Relaxed surfaces of Zn3GaLiO5 (Pna21)

Miller indices refer to the conventional cell with roughly a = 5.5 Å, b = 16.1 Å, c = 5.1 Å. A slab's termination, or an adsorbate's site, needn't be the most stable one. Unless it was free, the lattice is the bulk crystal's, which may come from another functional.

A (120) slab (12 Ga, 12 Li, 60 O and 36 Zn atoms), relaxed in r2SCAN:
120
Lattice="5.1381 0 0 0 19.4558 0 0 0 27.4339" pbc="T T F"
O 1.917 17.259 7.066
Li 2.583 18.976 7.084
O 4.398 19.193 7.177
Zn 0.132 17.544 7.301
Li 2.574 13.582 7.548
O 4.409 13.724 7.605
O 1.943 11.765 7.707
O 4.591 8.207 7.873
Zn 0.124 12.103 7.857
Zn 2.76 8.089 8.164
O 1.998 6.341 8.259
Zn 0.123 6.554 8.4
O 1.814 0.756 8.515
Ga 5.092 0.752 8.478
O 4.508 2.503 8.551
Zn 2.488 16.528 8.706
Zn 2.642 2.409 8.794
O 4.493 16.486 8.845
O 1.801 14.675 8.997
Ga 5.084 14.719 8.962
Ga 2.584 11.121 9.261
O 4.431 11.061 9.295
Zn 0.003 9.274 9.447
O 2.004 9.305 9.47
Ga 2.611 5.504 9.795
O 4.462 5.475 9.752
O 1.978 3.781 9.935
Zn 0.013 3.642 9.968
O 4.53 0.008 10.154
Zn 2.519 19.314 10.226
O 1.938 17.509 10.344
Zn 0.001 17.55 10.396
Zn 2.53 13.943 10.644
O 4.506 14.023 10.609
O 1.958 12.025 10.758
Li 5.111 12.136 10.867
O 4.576 8.379 11.092
O 2.006 6.514 11.226
Zn 2.634 8.384 11.159
Li 0.019 6.572 11.346
Zn 0.035 1.051 11.71
O 1.981 1.058 11.667
Li 2.571 2.866 11.689
O 4.543 2.931 11.703
Li 2.526 16.788 12.017
O 4.503 16.872 12.125
Zn 5.103 14.983 12.203
O 1.941 14.888 12.277
O 4.544 11.326 12.52
Zn 2.606 11.359 12.461
Zn 5.116 9.497 12.592
O 1.994 9.435 12.717
O 4.564 5.67 13.003
Zn 2.589 5.764 12.959
Ga 0.034 3.927 13.114
O 1.881 3.956 13.162
O 4.546 0.172 13.397
Zn 2.526 0.257 13.358
Ga 5.135 17.837 13.558
O 1.846 17.867 13.564
Ga 2.566 14.22 13.876
O 4.415 14.191 13.87
O 1.977 12.43 14.037
Zn 5.095 12.345 14.076
O 4.45 8.645 14.272
Ga 2.604 8.675 14.32
O 1.994 6.931 14.431
Zn 0.02 6.837 14.474
O 4.563 3.167 14.717
Zn 2.547 3.105 14.842
O 1.975 1.276 14.914
Zn 0.037 1.242 14.973
Zn 2.534 17.074 15.231
O 4.51 17.17 15.157
O 1.934 15.186 15.309
Li 5.095 15.269 15.417
Li 0.002 9.735 15.745
O 1.974 9.67 15.731
Zn 2.605 11.551 15.724
O 4.55 11.543 15.767
Li 2.588 6.03 16.088
O 4.575 6.088 16.208
Zn 0.065 4.218 16.274
O 2.007 4.222 16.342
Li 2.542 0.465 16.567
O 4.527 0.577 16.676
O 1.937 18.034 16.825
Zn 5.099 18.114 16.79
Zn 2.57 14.507 17.038
O 4.507 14.548 17.089
Zn 5.088 12.743 17.207
O 1.961 12.594 17.28
O 4.547 8.82 17.499
Zn 2.583 8.959 17.466
Ga 0.042 7.098 17.638
O 1.893 7.127 17.682
Zn 2.572 3.327 17.986
O 4.573 3.297 17.964
O 1.862 1.541 18.139
Ga 0.015 1.481 18.173
O 4.37 17.382 18.437
Ga 2.515 17.338 18.472
Zn 0.073 10.192 18.64
O 1.924 15.572 18.589
Zn 5.057 15.529 18.728
O 1.939 10.098 18.883
O 4.383 11.846 18.919
Zn 2.692 6.047 19.034
Ga 2.523 11.85 18.956
O 4.567 6.261 19.175
Zn 0.191 4.512 19.27
Zn 2.693 0.499 19.576
O 2.022 4.394 19.561
O 4.512 0.836 19.727
O 1.839 18.333 19.829
Li 0.005 18.475 19.886
Zn 2.701 14.513 20.133
O 1.829 12.865 20.257
Li 0.014 13.082 20.35
O 4.486 14.799 20.368

A (110) slab (8 Ga, 8 Li, 40 O and 24 Zn atoms), relaxed in r2SCAN:
80
Lattice="5.1381 0 0 0 16.929 0 0 0 24.8392" pbc="T T F"
O 1.991 5.146 7.152
Zn 0.123 5.315 7.347
O 4.583 7.047 7.294
Zn 2.752 6.84 7.535
O 1.985 2.197 8.107
O 1.93 10.573 8.081
O 4.445 3.895 8.328
Zn 0.106 10.835 8.322
Zn 0.168 2.18 8.411
Ga 2.584 3.869 8.371
Li 2.57 12.347 8.452
O 4.409 12.481 8.539
O 1.958 16.013 9.024
O 1.988 7.693 9.103
Zn 5.124 7.663 9.093
Li 2.571 0.813 9.305
O 4.413 9.436 9.4
Ga 2.566 9.494 9.376
Zn 0.174 16.094 9.364
O 4.499 0.923 9.601
O 1.991 4.517 10.042
O 1.797 13.006 10.149
Ga 5.082 13.02 10.131
Li 5.136 4.57 10.224
O 4.551 6.368 10.437
Zn 2.49 14.852 10.421
Zn 2.608 6.327 10.472
O 4.495 14.767 10.531
O 1.931 9.956 11.06
Li 5.091 10.019 11.226
O 1.831 1.507 11.263
Ga 5.127 1.507 11.266
Zn 2.536 3.308 11.503
Zn 2.514 11.809 11.518
O 4.49 11.911 11.507
O 4.521 3.223 11.569
Zn 5.07 7.016 12.209
O 1.953 6.915 12.263
Zn 0.016 15.331 12.343
O 1.945 15.36 12.25
Zn 2.585 8.84 12.496
Zn 2.501 0.225 12.63
O 4.522 0.326 12.576
O 4.514 8.81 12.589
Zn 5.105 3.934 13.336
O 1.952 4.019 13.27
O 1.921 12.259 13.332
Zn 5.083 12.361 13.321
Ga 2.558 5.734 13.573
O 4.4 5.734 13.576
Li 2.522 14.151 13.613
O 4.5 14.215 13.779
O 1.926 9.403 14.308
Zn 0.039 0.914 14.367
O 1.982 0.873 14.402
Zn 5.059 9.318 14.418
Li 2.567 2.671 14.615
Ga 2.513 11.15 14.708
O 4.366 11.164 14.69
O 4.56 2.725 14.797
O 1.93 6.318 15.238
O 1.844 14.734 15.439
Li 0.002 6.428 15.534
Zn 2.743 8.077 15.475
Ga 5.135 14.677 15.463
Zn 2.555 16.508 15.746
O 4.557 16.477 15.736
O 4.527 8.158 15.815
O 1.84 11.689 16.3
Zn 2.737 5.062 16.428
Li 0.001 11.823 16.387
O 1.876 3.346 16.511
Ga 0.014 3.372 16.468
Zn 2.676 13.335 16.517
O 4.554 5.044 16.732
O 4.499 13.598 16.758
Zn 0.183 0.401 17.304
O 2.013 0.194 17.546
Zn 2.692 1.926 17.492
O 4.56 2.095 17.688

A (130) slab (12 Ga, 12 Li, 60 O and 36 Zn atoms), relaxed in r2SCAN with the first 48 atoms held:
120
Lattice="5.1381 0 0 0 23.06 0 0 0 26.8829" pbc="T T F"
O 1.976 2.435 11.353
Zn 0.04 2.455 11.358
Zn 5.104 13.962 11.428
O 1.984 14.062 11.394
Zn 2.563 7.305 11.641
Zn 2.563 18.834 11.643
O 4.538 18.899 11.552
O 4.538 7.217 11.71
Ga 0.018 5.527 12.124
O 1.865 5.548 12.146
O 1.965 17.004 12.108
Li 5.124 17.074 12.172
Ga 2.587 10.421 12.45
O 4.434 10.4 12.428
Li 2.555 21.934 12.402
O 4.534 22.004 12.466
Zn 5.132 8.643 12.933
O 1.969 8.731 12.864
Zn 5.132 20.174 12.931
O 1.969 20.109 13.022
Zn 2.535 1.985 13.146
O 4.553 1.886 13.18
Zn 2.609 13.493 13.216
O 4.545 13.513 13.221
O 1.965 11.689 13.636
Ga 0.018 0.177 13.689
O 1.865 0.2 13.708
Li 5.124 11.755 13.703
O 4.553 5.083 13.852
Zn 2.609 16.651 13.926
O 4.545 16.658 13.946
Zn 2.535 5.052 13.952
Zn 0.04 3.284 14.488
O 1.976 3.277 14.468
Zn 5.104 14.883 14.463
O 1.984 14.852 14.563
Li 2.555 8.18 14.711
O 4.434 19.735 14.706
Ga 2.587 19.758 14.726
O 4.534 8.246 14.779
Zn 0.04 6.442 15.199
O 1.976 6.422 15.194
O 1.984 18.049 15.235
Zn 5.104 17.949 15.269
O 4.538 22.886 15.393
Zn 2.563 11.292 15.482
Zn 2.563 22.821 15.483
O 4.538 11.204 15.551
Li 2.613 23.047 7.137
O 4.426 0.224 7.178
O 1.946 21.375 7.457
Zn 0.157 21.684 7.628
O 4.543 3.202 7.933
Zn 2.686 3.147 8.164
O 1.836 1.5 8.297
Ga 5.117 1.471 8.255
O 4.509 6.393 8.559
Li 2.598 17.858 8.67
O 4.439 18.003 8.679
Ga 2.802 6.335 8.901
Zn 0.022 4.644 9.038
O 1.984 4.736 8.992
O 1.952 16.111 9.176
Zn 2.515 20.975 9.214
O 4.592 9.488 9.338
Zn 0.125 16.449 9.269
O 4.522 20.964 9.344
Zn 2.795 9.446 9.579
Li 0.053 7.794 9.666
O 1.972 7.693 9.751
Ga 5.118 19.247 9.81
O 1.834 19.23 9.864
O 4.547 1.111 10.045
O 4.578 12.65 10.11
Zn 2.539 0.977 10.161
Zn 2.747 12.661 10.347
Zn 5.115 10.866 10.506
Zn 0.026 22.318 10.643
O 1.963 22.293 10.608
O 1.995 10.86 10.693
Ga 2.586 15.808 10.835
O 4.538 4.282 10.922
O 4.43 15.707 10.876
Li 2.581 4.152 10.977
O 1.966 21.007 15.941
Ga 0.009 9.521 15.983
O 1.864 9.54 16.025
Li 5.122 21.054 15.957
Li 2.554 2.823 16.227
O 4.532 2.963 16.299
O 4.405 14.39 16.304
Ga 2.546 14.46 16.347
Zn 0.107 12.733 16.447
O 1.971 12.706 16.641
Zn 5.138 1.126 16.753
O 1.969 1.059 16.851
Zn 2.552 5.91 16.995
O 4.554 5.876 17.022
O 4.488 17.477 17.058
Zn 2.545 17.45 17.203
O 1.867 15.676 17.441
Li 0.043 15.802 17.419
O 1.864 4.199 17.538
Ga 0.021 4.143 17.583
Zn 2.675 8.777 17.58
O 4.547 9.01 17.663
Zn 2.553 20.561 17.846
O 4.493 20.635 17.792
Zn 0.114 18.909 18.007
Zn 0.166 7.308 18.086
O 2 7.236 18.365
O 1.935 18.839 18.366
Ga 2.535 0.653 18.611
O 4.407 0.707 18.57
Zn 0.098 22.044 18.74
O 1.952 22.031 19.009
Zn 2.707 3.468 19.147
O 4.529 3.826 19.238
O 1.879 1.927 19.733
Li 0.052 2.098 19.736

A (010) slab (4 Ga, 4 Li, 20 O and 12 Zn atoms), relaxed in r2SCAN:
40
Lattice="5.1381 0 0 0 5.5359 0 0 0 28.511" pbc="T T F"
O 1.963 3.765 6.98
O 4.518 1.811 7.185
Zn 2.652 2.092 7.289
Zn 0.163 3.563 7.265
Li 2.559 4.667 8.544
Ga 0.001 0.879 8.653
O 1.856 0.946 8.657
O 4.521 4.679 8.653
O 4.534 1.785 10.168
Zn 2.56 1.818 10.287
O 1.958 3.698 10.341
Zn 5.115 3.667 10.264
Ga 2.57 4.612 11.824
O 4.418 4.582 11.841
O 1.95 0.814 11.868
Li 5.109 0.905 11.86
Zn 2.594 1.819 13.425
O 4.529 1.837 13.429
O 1.969 3.733 13.38
Zn 5.089 3.684 13.481
Zn 5.089 0.916 15.03
O 1.969 0.965 15.131
Zn 2.594 4.587 15.086
O 4.529 4.605 15.082
O 1.95 3.582 16.643
Ga 2.57 1.844 16.687
O 4.418 1.814 16.67
Li 5.109 3.673 16.651
O 1.958 0.93 18.17
Zn 5.115 0.899 18.247
Zn 2.56 4.586 18.224
O 4.534 4.553 18.343
O 4.521 1.911 19.858
Ga 0.001 3.647 19.858
O 1.856 3.714 19.854
Li 2.559 1.899 19.967
Zn 0.163 0.795 21.246
Zn 2.652 4.86 21.222
O 4.518 4.579 21.326
O 1.963 0.997 21.531
